Relaxed structures: P-3m1 SrZn2P2(0001) on I4/mmm Ba2ZnN2(101)

4 cells of SrZn2P2(0001) on 2 of Ba2ZnN2(101), with [11-20] along [010]; the film is strained by +1.9% and −3.8% in the plane and +0.7% along its normal. The learned potential PET-MAD placed the film on the substrate, for up to three pairs of terminations. DFT then relaxed up to 6 Å on each side of the interface, with the rest of the substrate held and the rest of the film rigid, and the same atoms of each slab alone.

The interface (24 Ba, 24 N, 32 P, 16 Sr and 44 Zn atoms), relaxed in r2SCAN+rVV10:
140
Lattice="4.1458 0 0 0 13.5633 0 0 0 64" pbc="T T F"
Ba 0.001 2.487 6.764
Ba 2.074 9.268 6.764
N 0.001 4.718 7.926
Zn 0 6.517 7.947
N 2.074 11.499 7.926
Zn 2.073 13.299 7.947
N 2.072 1.563 8.23
N 4.145 8.344 8.23
Ba 2.073 3.998 9.452
Ba 0 10.78 9.452
Ba 4.145 0.941 10.599
Ba 2.072 7.723 10.599
N 4.141 3.298 11.53
N 2.068 10.08 11.53
Zn 0 5.069 11.975
Zn 2.073 11.851 11.975
N 2.073 0.024 12.532
N 0 6.806 12.532
Ba 2.073 2.525 13.335
Ba 0 9.307 13.335
Ba 2.073 6.345 14.561
Ba 0 13.127 14.561
N 0 2.065 15.364
N 2.073 8.846 15.364
Zn 0 3.802 15.922
Zn 2.073 10.583 15.922
N 0 5.539 16.48
N 2.073 12.32 16.48
Ba 2.073 1.258 17.282
Ba 0 8.04 17.282
Ba 2.073 5.078 18.509
Ba 0 11.86 18.509
N 0 0.797 19.312
N 2.073 7.579 19.312
Zn 0 2.534 19.869
Zn 2.073 9.316 19.869
N 0 4.271 20.427
N 2.073 11.053 20.427
Ba 0 6.773 21.23
Ba 2.073 13.554 21.23
Ba 2.073 3.811 22.456
Ba 0 10.592 22.456
N 2.073 6.312 23.259
N 0 13.094 23.259
Zn 0 1.267 23.817
Zn 2.073 8.049 23.817
N 0.099 2.986 24.387
N 1.978 9.768 24.385
Ba 0.071 5.509 25.136
Ba 1.998 12.289 25.137
Ba 2.303 2.487 26.475
Ba 3.904 9.268 26.484
N 2.383 5.087 27.21
N 3.827 11.871 27.214
Zn 4.126 0.016 27.82
Zn 2.087 6.795 27.819
N 0.429 1.712 28.297
N 1.647 8.493 28.295
Ba 0.343 4.314 28.858
Ba 1.723 11.1 28.861
Zn 0.789 1.546 30.294
Zn 1.286 8.328 30.292
P 2.914 2.766 31.327
P 3.308 9.548 31.324
Zn 2.923 5.071 31.368
Zn 3.298 11.853 31.367
P 0.925 6.249 31.483
P 1.151 13.031 31.486
Sr 0.933 3.842 33.448
Sr 1.142 10.624 33.449
Sr 3.14 0.612 33.474
Sr 3.082 7.394 33.473
P 1.046 1.631 35.446
P 3.088 5.028 35.404
P 1.031 8.412 35.446
P 3.134 11.809 35.404
Zn 3.111 2.729 36.1
Zn 1.038 6.119 36.1
Zn 3.111 9.51 36.1
Zn 1.038 12.901 36.1
Zn 1.043 1.66 37.937
Zn 3.116 5.051 37.937
Zn 1.043 8.442 37.937
Zn 3.116 11.833 37.937
P 3.114 2.765 38.618
P 1.041 6.155 38.618
P 3.114 9.546 38.618
P 1.041 12.937 38.618
Sr 3.113 0.498 40.582
Sr 1.04 3.889 40.582
Sr 3.113 7.279 40.582
Sr 1.04 10.67 40.582
P 1.04 1.625 42.549
P 3.112 5.016 42.549
P 1.04 8.407 42.549
P 3.112 11.798 42.549
Zn 3.111 2.729 43.228
Zn 1.038 6.119 43.228
Zn 3.111 9.51 43.228
Zn 1.038 12.901 43.228
Zn 1.043 1.66 45.065
Zn 3.116 5.051 45.065
Zn 1.043 8.442 45.065
Zn 3.116 11.833 45.065
P 3.114 2.765 45.746
P 1.041 6.155 45.746
P 3.114 9.546 45.746
P 1.041 12.937 45.746
Sr 3.113 0.498 47.71
Sr 1.04 3.889 47.71
Sr 3.113 7.279 47.71
Sr 1.04 10.67 47.71
P 1.04 1.625 49.677
P 3.112 5.016 49.677
P 1.04 8.407 49.677
P 3.112 11.798 49.677
Zn 3.111 2.729 50.356
Zn 1.038 6.119 50.356
Zn 3.111 9.51 50.356
Zn 1.038 12.901 50.356
Zn 1.043 1.66 52.193
Zn 3.116 5.051 52.193
Zn 1.043 8.442 52.193
Zn 3.116 11.833 52.193
P 3.114 2.754 52.868
P 1.041 6.144 52.868
P 3.114 9.535 52.868
P 1.041 12.926 52.868
Sr 3.112 0.458 54.815
Sr 1.039 3.849 54.815
Sr 3.112 7.24 54.815
Sr 1.039 10.63 54.815
P 1.039 1.59 56.897
P 3.112 4.981 56.897
P 1.039 8.372 56.897
P 3.112 11.762 56.897
Zn 3.112 2.685 57.256
Zn 1.039 6.076 57.256
Zn 3.112 9.466 57.256
Zn 1.039 12.857 57.256

The strained slab of P-3m1 SrZn2P2(0001) alone (32 P, 16 Sr and 32 Zn atoms), relaxed in r2SCAN+rVV10:
80
Lattice="4.1458 0 0 0 13.5633 0 0 0 40.32" pbc="T T F"
Zn 1.04 1.699 7.044
Zn 3.113 5.09 7.044
Zn 1.04 8.481 7.045
Zn 3.113 11.871 7.045
P 3.113 2.797 7.398
P 1.04 6.188 7.398
P 3.113 9.578 7.398
P 1.04 12.969 7.398
Sr 3.113 0.536 9.475
Sr 1.041 3.927 9.475
Sr 3.113 7.318 9.475
Sr 1.04 10.709 9.475
P 1.041 1.634 11.438
P 3.114 5.024 11.438
P 1.041 8.415 11.438
P 3.114 11.806 11.438
Zn 3.114 2.728 12.114
Zn 1.041 6.119 12.114
Zn 3.114 9.509 12.114
Zn 1.041 12.9 12.114
Zn 1.046 1.659 13.951
Zn 3.118 5.05 13.951
Zn 1.046 8.441 13.951
Zn 3.118 11.832 13.951
P 3.116 2.764 14.632
P 1.044 6.155 14.632
P 3.116 9.545 14.632
P 1.044 12.936 14.632
Sr 3.116 0.497 16.596
Sr 1.043 3.888 16.596
Sr 3.116 7.278 16.596
Sr 1.043 10.669 16.596
P 1.042 1.625 18.563
P 3.115 5.015 18.563
P 1.042 8.406 18.563
P 3.115 11.797 18.563
Zn 3.114 2.728 19.242
Zn 1.041 6.119 19.242
Zn 3.114 9.509 19.242
Zn 1.041 12.9 19.242
Zn 1.046 1.659 21.079
Zn 3.118 5.05 21.079
Zn 1.046 8.441 21.079
Zn 3.118 11.832 21.079
P 3.116 2.764 21.76
P 1.044 6.155 21.76
P 3.116 9.545 21.76
P 1.044 12.936 21.76
Sr 3.116 0.497 23.724
Sr 1.043 3.888 23.724
Sr 3.116 7.278 23.724
Sr 1.043 10.669 23.724
P 1.042 1.625 25.691
P 3.115 5.015 25.691
P 1.042 8.406 25.691
P 3.115 11.797 25.691
Zn 3.114 2.728 26.37
Zn 1.041 6.119 26.37
Zn 3.114 9.509 26.37
Zn 1.041 12.9 26.37
Zn 1.046 1.659 28.207
Zn 3.118 5.05 28.207
Zn 1.046 8.441 28.207
Zn 3.118 11.832 28.207
P 3.116 2.753 28.882
P 1.043 6.144 28.882
P 3.116 9.534 28.882
P 1.043 12.925 28.882
Sr 3.115 0.457 30.828
Sr 1.042 3.848 30.828
Sr 3.115 7.239 30.828
Sr 1.042 10.63 30.828
P 1.042 1.589 32.911
P 3.115 4.98 32.911
P 1.042 8.371 32.911
P 3.115 11.762 32.911
Zn 3.114 2.684 33.27
Zn 1.042 6.075 33.27
Zn 3.114 9.466 33.27
Zn 1.042 12.856 33.27
